Relaxed structures from a DFT study of the Al vacancy at the top of the slip by [001] on (110) in RuAl (Pm-3m)

They can include metastable forms and reference structures, such as a clean host or a free molecule. Learned potentials proposed many of the starting structures, and made any amorphous part.

A guest at one site (Al59Ru60, net moment 4.2 μB), relaxed in r2SCAN with the slip held:
119
Lattice="0 8.4377 0 -8.9495 0 0 -1.4916 0 21.4073" pbc="T T T"
Al -7.459 0 1.03
Al -4.47 0 1.033
Al -1.497 0 1.032
Ru -8.949 2.108 1.044
Ru -5.966 2.108 1.045
Ru -2.983 2.11 1.044
Al -7.458 4.219 1.028
Al -4.477 4.219 1.024
Al -1.491 4.219 1.025
Ru -8.949 6.33 1.044
Ru -5.966 6.33 1.045
Ru -2.983 6.328 1.044
Ru -8.953 0 3.143
Ru -5.962 0 3.143
Ru -8.95 4.219 3.138
Ru -5.964 4.219 3.139
Ru -2.983 4.219 3.133
Ru -2.982 0 3.16
Al -7.459 2.109 3.164
Al -4.473 2.109 3.164
Al -1.495 2.109 3.164
Al -7.459 6.329 3.164
Al -4.473 6.329 3.164
Al -1.495 6.328 3.164
Al -7.457 0 5.247
Al -7.457 4.219 5.233
Al -4.462 4.219 5.246
Al -1.504 4.219 5.245
Al -4.504 0 5.292
Al -1.461 0 5.293
Ru -8.954 2.11 5.276
Ru -5.963 2.109 5.277
Ru -2.984 2.097 5.283
Ru -8.954 6.328 5.276
Ru -5.963 6.329 5.277
Ru -2.984 6.341 5.283
Ru -8.947 4.219 7.341
Ru -5.968 4.219 7.342
Ru -8.876 0 7.426
Ru -6.041 0 7.429
Ru -2.983 0 7.37
Al -7.459 2.122 7.377
Al -4.481 2.101 7.4
Al -1.484 2.1 7.4
Ru -2.983 4.219 7.37
Al -7.459 6.315 7.377
Al -4.481 6.337 7.4
Al -1.484 6.338 7.4
Al -4.491 0 9.326
Al -1.473 0 9.325
Al -7.458 4.219 9.319
Al -4.522 4.219 9.325
Al -1.444 4.219 9.323
Ru -8.885 2.072 9.594
Ru -6.034 2.07 9.59
Ru -2.982 2.116 9.61
Ru -2.982 6.322 9.61
Ru -8.885 6.366 9.594
Ru -6.034 6.368 9.59
Ru -7.455 0 11.579
Ru -4.505 0 11.743
Ru -1.461 0 11.743
Ru -7.462 4.219 11.764
Ru -4.465 4.219 11.753
Ru -1.5 4.219 11.751
Al -8.941 2.11 12.03
Al -5.975 2.112 12.028
Al -2.983 2.099 12.048
Al -8.941 6.328 12.03
Al -5.975 6.326 12.028
Al -2.983 6.339 12.048
Al -8.923 0 13.922
Al -5.993 0 13.922
Al -2.982 0 13.956
Ru -7.458 2.11 14.01
Ru -4.482 2.102 14.01
Ru -1.486 2.103 14.011
Al -8.955 4.219 13.957
Al -5.961 4.219 13.956
Al -2.983 4.219 13.963
Ru -7.458 6.327 14.01
Ru -4.482 6.336 14.01
Ru -1.486 6.335 14.011
Ru -7.457 0 16.069
Ru -4.48 0 16.073
Ru -1.483 0 16.074
Al -8.95 2.111 16.126
Al -5.967 2.111 16.125
Al -2.984 2.106 16.122
Ru -7.457 4.219 16.077
Ru -4.472 4.219 16.083
Ru -1.494 4.219 16.082
Al -8.95 6.326 16.126
Al -5.967 6.327 16.125
Al -2.984 6.332 16.122
Al -8.947 0 18.196
Al -5.967 0 18.195
Al -2.983 0 18.19
Ru -7.458 2.109 18.232
Ru -4.475 2.109 18.233
Ru -1.493 2.108 18.234
Al -8.949 4.219 18.196
Al -5.967 4.219 18.197
Al -2.982 4.219 18.2
Ru -7.458 6.328 18.232
Ru -4.475 6.329 18.233
Ru -1.493 6.33 18.234
Ru -7.457 0 20.323
Ru -4.475 0 20.321
Ru -1.493 0 20.322
Al -8.949 2.108 20.342
Al -5.967 2.11 20.343
Al -2.983 2.11 20.343
Ru -7.46 4.219 20.321
Ru -4.475 4.219 20.322
Ru -1.49 4.219 20.322
Al -8.949 6.329 20.342
Al -5.967 6.328 20.343
Al -2.983 6.328 20.343

A guest at one site (Al59Ru60, net moment 2.5 μB), relaxed in r2SCAN with the slip held:
119
Lattice="0 8.4377 0 -8.9495 0 0 -1.4916 0 21.4073" pbc="T T T"
Al -4.479 0 1.017
Al -1.487 0 1.019
Al -7.459 4.221 1.026
Al -4.479 4.219 1.017
Al -1.487 4.219 1.019
Ru -2.983 6.328 1.039
Al -7.459 8.436 1.026
Ru -8.951 2.109 1.055
Ru -5.964 2.109 1.055
Ru -2.983 2.109 1.059
Ru -8.95 6.328 1.051
Ru -5.966 6.328 1.051
Ru -8.953 0.006 3.137
Ru -5.962 0.007 3.133
Ru -2.983 0.011 3.118
Ru -8.953 4.213 3.137
Ru -5.962 4.212 3.133
Ru -2.983 4.208 3.118
Al -7.46 2.109 3.167
Al -4.492 2.109 3.197
Al -1.473 2.109 3.197
Al -7.458 6.328 3.165
Al -4.468 6.328 3.156
Al -1.5 6.328 3.157
Al -4.455 0.006 5.216
Al -1.514 0.001 5.216
Al -4.455 4.213 5.216
Al -1.514 4.218 5.216
Al -7.456 4.285 5.194
Al -7.456 8.371 5.194
Ru -2.981 2.109 5.287
Ru -8.975 6.328 5.28
Ru -5.938 6.328 5.28
Ru -2.985 6.328 5.282
Ru -8.863 2.109 5.416
Ru -6.055 2.109 5.401
Ru -5.985 0.049 7.284
Ru -8.929 0.051 7.281
Ru -8.929 4.168 7.281
Ru -5.985 4.17 7.284
Ru -2.983 4.236 7.343
Ru -2.983 8.42 7.343
Al -4.44 2.109 7.435
Al -1.532 2.109 7.442
Al -7.457 6.328 7.377
Al -4.507 6.328 7.402
Al -1.458 6.328 7.401
Al -7.458 0.014 9.27
Al -4.501 0.003 9.293
Al -1.464 0.002 9.292
Al -7.458 4.205 9.27
Al -4.501 4.216 9.293
Al -1.464 4.217 9.292
Ru -8.901 2.109 9.614
Ru -6.021 2.109 9.615
Ru -2.984 2.109 9.63
Ru -8.927 6.328 9.609
Ru -5.985 6.328 9.61
Ru -2.983 6.328 9.597
Ru -1.493 0 11.739
Ru -7.457 4.225 11.728
Ru -4.473 4.22 11.741
Ru -1.493 4.219 11.739
Ru -7.457 8.432 11.728
Ru -4.473 8.437 11.741
Al -8.953 2.109 12.041
Al -5.962 2.109 12.041
Al -2.983 6.328 12.046
Al -2.983 2.109 12.062
Al -8.949 6.328 12.052
Al -5.969 6.328 12.052
Al -8.947 0 13.962
Al -5.968 0 13.963
Al -2.983 -0.001 13.969
Ru -7.457 2.109 14.012
Ru -4.478 2.109 14.02
Ru -1.489 2.109 14.019
Al -8.947 4.219 13.962
Al -5.968 4.219 13.963
Al -2.983 4.22 13.969
Ru -7.459 6.328 14.023
Ru -4.476 6.328 14.019
Ru -1.492 6.328 14.02
Ru -7.457 0 16.087
Ru -4.475 0 16.09
Ru -1.49 0.001 16.087
Al -8.947 2.109 16.13
Al -5.969 2.109 16.131
Al -2.984 2.109 16.131
Ru -7.457 4.219 16.087
Ru -4.475 4.219 16.09
Ru -1.49 4.218 16.087
Al -8.951 6.328 16.133
Al -5.967 6.328 16.134
Al -2.983 6.328 16.133
Al -8.949 0 18.199
Al -5.967 0 18.201
Al -2.981 -0.001 18.199
Ru -7.458 2.109 18.24
Ru -4.475 2.109 18.242
Ru -1.492 2.109 18.239
Al -8.949 4.219 18.199
Al -5.967 4.219 18.201
Al -2.981 4.219 18.199
Ru -7.459 6.328 18.24
Ru -4.476 6.328 18.242
Ru -1.492 6.328 18.239
Ru -7.46 0 20.32
Ru -4.475 0.001 20.32
Ru -1.49 0.001 20.319
Ru -7.46 4.219 20.32
Ru -4.475 4.218 20.32
Ru -1.49 4.218 20.319
Al -5.97 6.328 20.349
Al -2.978 6.328 20.349
Al -8.949 2.109 20.353
Al -5.966 2.109 20.353
Al -2.983 2.109 20.353
Al -8.95 6.328 20.352

A guest at one site (Al59Ru60, net moment 0.6 μB), relaxed in r2SCAN with the slip held:
119
Lattice="0 8.4377 0 -8.9495 0 0 -1.4916 0 21.4073" pbc="T T T"
Al -7.459 0 1.021
Al -4.496 0 1.045
Al -1.469 0 1.046
Ru -2.983 2.102 1.037
Al -7.458 4.219 1.036
Al -4.475 4.219 1.029
Al -1.492 4.219 1.03
Ru -2.983 6.335 1.037
Ru -8.955 2.101 1.052
Ru -5.96 2.1 1.051
Ru -8.955 6.337 1.052
Ru -5.96 6.337 1.051
Ru -2.983 0 3.111
Al -7.457 2.167 3.112
Ru -2.984 4.219 3.138
Al -7.457 6.271 3.112
Ru -6.053 0 3.24
Al -4.469 2.107 3.158
Al -1.5 2.108 3.156
Ru -8.965 4.219 3.157
Ru -5.951 4.219 3.155
Al -4.469 6.331 3.158
Al -1.5 6.33 3.156
Ru -8.859 0 3.251
Al -4.397 0 5.221
Al -1.569 0 5.224
Al -7.455 4.219 5.231
Al -4.497 4.219 5.234
Al -1.469 4.219 5.235
Ru -8.876 2.013 5.272
Ru -6.042 2.009 5.275
Ru -2.982 2.13 5.265
Ru -2.982 6.307 5.265
Ru -8.876 6.425 5.272
Ru -6.042 6.429 5.275
Ru -8.937 0 7.231
Ru -5.976 0 7.233
Ru -2.983 0 7.346
Ru -8.95 4.219 7.319
Ru -5.965 4.219 7.32
Ru -2.982 4.219 7.332
Al -7.46 2.125 7.441
Al -4.462 2.116 7.388
Al -1.506 2.116 7.388
Al -7.46 6.313 7.441
Al -4.462 6.321 7.388
Al -1.506 6.322 7.388
Al -7.457 0 9.254
Al -4.515 0 9.269
Al -1.451 0 9.268
Al -7.458 4.219 9.303
Al -4.464 4.219 9.304
Al -1.501 4.219 9.305
Ru -8.955 2.11 9.602
Ru -5.962 2.111 9.605
Ru -2.983 2.089 9.606
Ru -8.955 6.328 9.602
Ru -5.962 6.327 9.605
Ru -2.983 6.348 9.606
Ru -7.457 0 11.713
Ru -4.468 0 11.725
Ru -1.495 0 11.724
Ru -7.457 4.219 11.746
Ru -4.488 4.219 11.748
Ru -1.482 4.219 11.748
Al -8.95 2.107 12.049
Al -2.984 2.115 12.049
Al -8.95 6.33 12.049
Al -2.984 6.323 12.049
Al -5.966 2.106 12.05
Al -5.966 6.332 12.05
Al -8.948 0 13.965
Al -5.966 0 13.965
Al -2.983 0 13.969
Ru -7.458 2.108 14.017
Ru -4.475 2.108 14.02
Ru -1.493 2.108 14.019
Al -8.949 4.219 13.976
Al -5.966 4.219 13.979
Al -2.983 4.219 13.972
Ru -7.458 6.33 14.017
Ru -4.475 6.33 14.02
Ru -1.493 6.33 14.019
Ru -7.456 0 16.09
Ru -4.475 0 16.094
Ru -1.491 0 16.091
Al -8.95 2.109 16.131
Al -5.968 2.11 16.133
Al -2.982 2.11 16.133
Ru -7.459 4.219 16.095
Ru -4.474 4.219 16.097
Ru -1.491 4.219 16.094
Al -8.95 6.328 16.131
Al -5.968 6.328 16.133
Al -2.982 6.328 16.133
Al -8.949 0 18.205
Al -5.968 0 18.208
Al -2.982 0 18.208
Ru -7.46 2.11 18.24
Ru -4.475 2.109 18.242
Ru -1.49 2.109 18.24
Al -8.95 4.219 18.213
Al -5.97 4.219 18.209
Al -2.978 4.219 18.209
Ru -7.46 6.328 18.24
Ru -4.475 6.329 18.242
Ru -1.49 6.329 18.24
Ru -7.458 0 20.328
Ru -4.475 0 20.334
Ru -1.493 0 20.328
Al -5.97 2.109 20.345
Al -2.979 2.11 20.346
Ru -7.457 4.219 20.335
Ru -4.475 4.219 20.323
Ru -1.492 4.219 20.335
Al -5.97 6.328 20.345
Al -2.979 6.328 20.346
Al -8.95 2.112 20.353
Al -8.95 6.325 20.353

A guest at one site (Al59Ru60, net moment 1.3 μB), relaxed in r2SCAN with the slip held:
119
Lattice="0 8.4377 0 -8.9495 0 0 -1.4916 0 21.4073" pbc="T T T"
Al -4.468 0.001 1.019
Al -1.5 0 1.019
Ru -2.982 2.109 1.026
Al -4.468 4.218 1.019
Al -1.5 4.219 1.019
Al -7.457 4.269 0.971
Ru -2.984 6.328 1.05
Al -7.457 8.388 0.971
Ru -6.035 2.109 1.149
Ru -8.961 6.328 1.068
Ru -5.954 6.328 1.067
Ru -8.878 2.109 1.157
Ru -8.873 0.107 3.124
Ru -6.042 0.106 3.126
Ru -8.873 4.112 3.124
Ru -6.042 4.113 3.126
Ru -2.984 4.241 3.122
Ru -2.984 8.415 3.122
Al -4.397 2.109 3.158
Al -1.571 2.109 3.162
Al -7.457 6.328 3.155
Al -4.5 6.328 3.155
Al -1.467 6.328 3.155
Al -4.464 0.002 5.227
Al -1.5 0.002 5.226
Ru -8.861 2.109 5.161
Ru -6.061 2.109 5.157
Al -4.464 4.217 5.227
Al -1.5 4.217 5.226
Ru -8.965 6.328 5.238
Ru -5.949 6.328 5.24
Ru -2.984 2.109 5.28
Al -7.458 4.282 5.272
Ru -2.982 6.328 5.256
Al -7.458 8.375 5.272
Ru -8.953 0.011 7.329
Ru -5.961 0.012 7.329
Ru -2.983 0.004 7.339
Ru -8.953 4.208 7.329
Ru -5.961 4.207 7.329
Ru -2.983 4.215 7.339
Al -7.46 2.109 7.398
Al -4.486 2.109 7.368
Al -1.482 2.109 7.367
Al -7.458 6.328 7.365
Al -4.475 6.328 7.374
Al -1.493 6.328 7.374
Al -7.458 0.001 9.297
Al -4.472 0.001 9.305
Al -1.494 0.001 9.305
Al -7.458 4.218 9.297
Al -4.472 4.218 9.305
Al -1.494 4.218 9.305
Ru -8.956 2.109 9.604
Ru -5.964 2.109 9.603
Ru -2.984 2.109 9.612
Ru -8.947 6.328 9.596
Ru -5.966 6.328 9.595
Ru -2.982 6.328 9.613
Ru -7.457 0 11.741
Ru -4.473 -0.001 11.749
Ru -1.494 0 11.748
Ru -7.457 4.219 11.741
Ru -4.473 4.22 11.749
Ru -1.494 4.219 11.748
Al -8.951 6.328 12.049
Al -5.966 6.328 12.049
Al -8.95 2.109 12.053
Al -5.966 2.109 12.053
Al -2.984 2.109 12.055
Al -2.983 6.328 12.057
Al -8.949 0 13.971
Al -5.966 0 13.974
Al -2.982 0 13.977
Ru -7.458 2.109 14.023
Ru -4.476 2.109 14.026
Ru -1.492 2.109 14.025
Al -8.949 4.219 13.971
Al -5.966 4.219 13.974
Al -2.982 4.219 13.977
Ru -7.459 6.328 14.022
Ru -4.477 6.328 14.027
Ru -1.491 6.328 14.025
Ru -7.459 0 16.092
Ru -4.475 0 16.097
Ru -1.489 0.001 16.093
Al -8.95 2.109 16.138
Al -5.966 2.109 16.141
Al -2.985 2.109 16.141
Ru -7.459 4.219 16.092
Ru -4.475 4.219 16.097
Ru -1.489 4.218 16.093
Al -8.95 6.328 16.143
Al -5.972 6.328 16.139
Al -2.978 6.328 16.14
Al -5.971 -0.001 18.202
Al -2.977 0 18.203
Ru -7.458 2.109 18.246
Ru -1.492 2.109 18.246
Al -8.95 4.221 18.212
Al -5.971 4.219 18.202
Al -2.977 4.219 18.203
Ru -4.475 6.328 18.243
Al -8.95 8.435 18.212
Ru -4.475 2.109 18.257
Ru -7.458 6.328 18.25
Ru -1.493 6.328 18.251
Ru -7.452 0.006 20.329
Ru -4.475 0.009 20.315
Ru -1.498 0.005 20.331
Al -8.95 2.109 20.346
Ru -7.452 4.213 20.329
Ru -4.475 4.21 20.315
Ru -1.498 4.214 20.331
Al -5.99 2.109 20.371
Al -2.957 2.109 20.372
Al -8.949 6.328 20.355
Al -5.965 6.328 20.353
Al -2.984 6.328 20.354

A guest at one site (Al59Ru60), relaxed in r2SCAN with the slip held:
119
Lattice="0 8.4377 0 -8.9495 0 0 -1.4916 0 21.4073" pbc="T T T"
Al -4.416 0 1.003
Al -1.551 0 1.004
Ru -2.983 2.137 1.04
Al -7.457 4.219 1.024
Al -4.519 4.219 1.018
Al -1.449 4.219 1.018
Ru -2.983 6.301 1.04
Ru -8.91 2.035 1.057
Ru -6.005 2.034 1.055
Ru -8.91 6.402 1.057
Ru -6.005 6.403 1.055
Ru -8.901 0 3.006
Ru -6.015 0 3.007
Ru -2.983 0 3.125
Ru -8.959 4.219 3.112
Ru -5.956 4.219 3.113
Ru -2.983 4.219 3.106
Al -7.457 2.144 3.189
Al -4.468 2.108 3.162
Al -1.499 2.108 3.162
Al -7.457 6.294 3.189
Al -4.468 6.33 3.162
Al -1.499 6.33 3.162
Al -7.457 0 5.201
Al -4.504 0 5.187
Al -1.462 0 5.187
Al -7.458 4.219 5.219
Al -4.467 4.219 5.223
Al -1.498 4.219 5.223
Ru -8.954 2.107 5.265
Ru -5.962 2.107 5.265
Ru -2.984 2.098 5.273
Ru -8.954 6.331 5.265
Ru -5.962 6.33 5.265
Ru -2.984 6.34 5.273
Ru -8.949 0 7.322
Ru -5.966 0 7.323
Ru -2.983 0 7.313
Ru -8.948 4.219 7.329
Ru -5.966 4.219 7.329
Ru -2.982 4.219 7.336
Al -7.458 2.11 7.386
Al -4.477 2.11 7.395
Al -1.491 2.111 7.395
Al -7.458 6.328 7.386
Al -4.477 6.327 7.395
Al -1.491 6.327 7.395
Al -7.458 0 9.298
Al -4.471 0 9.295
Al -1.495 0 9.294
Al -7.458 4.219 9.303
Al -4.478 4.219 9.306
Al -1.488 4.219 9.305
Ru -8.948 2.107 9.608
Ru -5.968 2.107 9.609
Ru -2.984 2.109 9.611
Ru -8.948 6.331 9.608
Ru -5.968 6.331 9.609
Ru -2.984 6.329 9.611
Ru -7.456 0 11.746
Ru -4.476 0 11.746
Ru -1.489 0 11.743
Ru -7.459 4.219 11.75
Ru -4.473 4.219 11.753
Ru -1.494 4.219 11.751
Al -8.95 2.11 12.053
Al -5.967 2.11 12.054
Al -2.983 2.108 12.055
Al -8.95 6.327 12.053
Al -5.967 6.327 12.054
Al -2.983 6.33 12.055
Al -8.949 0 13.968
Al -5.963 0 13.974
Al -2.985 0 13.972
Ru -7.459 2.109 14.025
Ru -4.475 2.109 14.027
Ru -1.492 2.108 14.026
Al -8.95 4.219 13.973
Al -5.968 4.219 13.97
Al -2.979 4.219 13.971
Ru -7.459 6.329 14.025
Ru -4.475 6.328 14.027
Ru -1.492 6.33 14.026
Ru -7.457 0 16.097
Ru -4.474 0 16.11
Ru -1.491 0 16.096
Al -8.951 2.112 16.141
Al -5.968 2.109 16.138
Al -2.982 2.109 16.139
Ru -7.456 4.219 16.1
Ru -4.475 4.219 16.093
Ru -1.493 4.219 16.1
Al -8.951 6.326 16.141
Al -5.968 6.329 16.138
Al -2.982 6.329 16.139
Al -8.95 0 18.209
Al -5.997 0 18.232
Al -2.95 0 18.234
Ru -7.456 2.107 18.248
Ru -4.475 2.101 18.246
Ru -1.494 2.108 18.249
Al -8.95 4.219 18.21
Al -5.963 4.219 18.209
Al -2.986 4.219 18.21
Ru -7.456 6.33 18.248
Ru -4.475 6.337 18.246
Ru -1.494 6.33 18.249
Ru -4.476 0 20.304
Al -8.95 2.139 20.333
Ru -7.454 4.219 20.334
Ru -4.476 4.219 20.336
Ru -1.498 4.219 20.336
Al -8.95 6.299 20.333
Ru -7.516 0 20.4
Ru -1.429 0 20.408
Al -5.972 2.106 20.35
Al -2.978 2.105 20.35
Al -5.972 6.332 20.35
Al -2.978 6.333 20.35
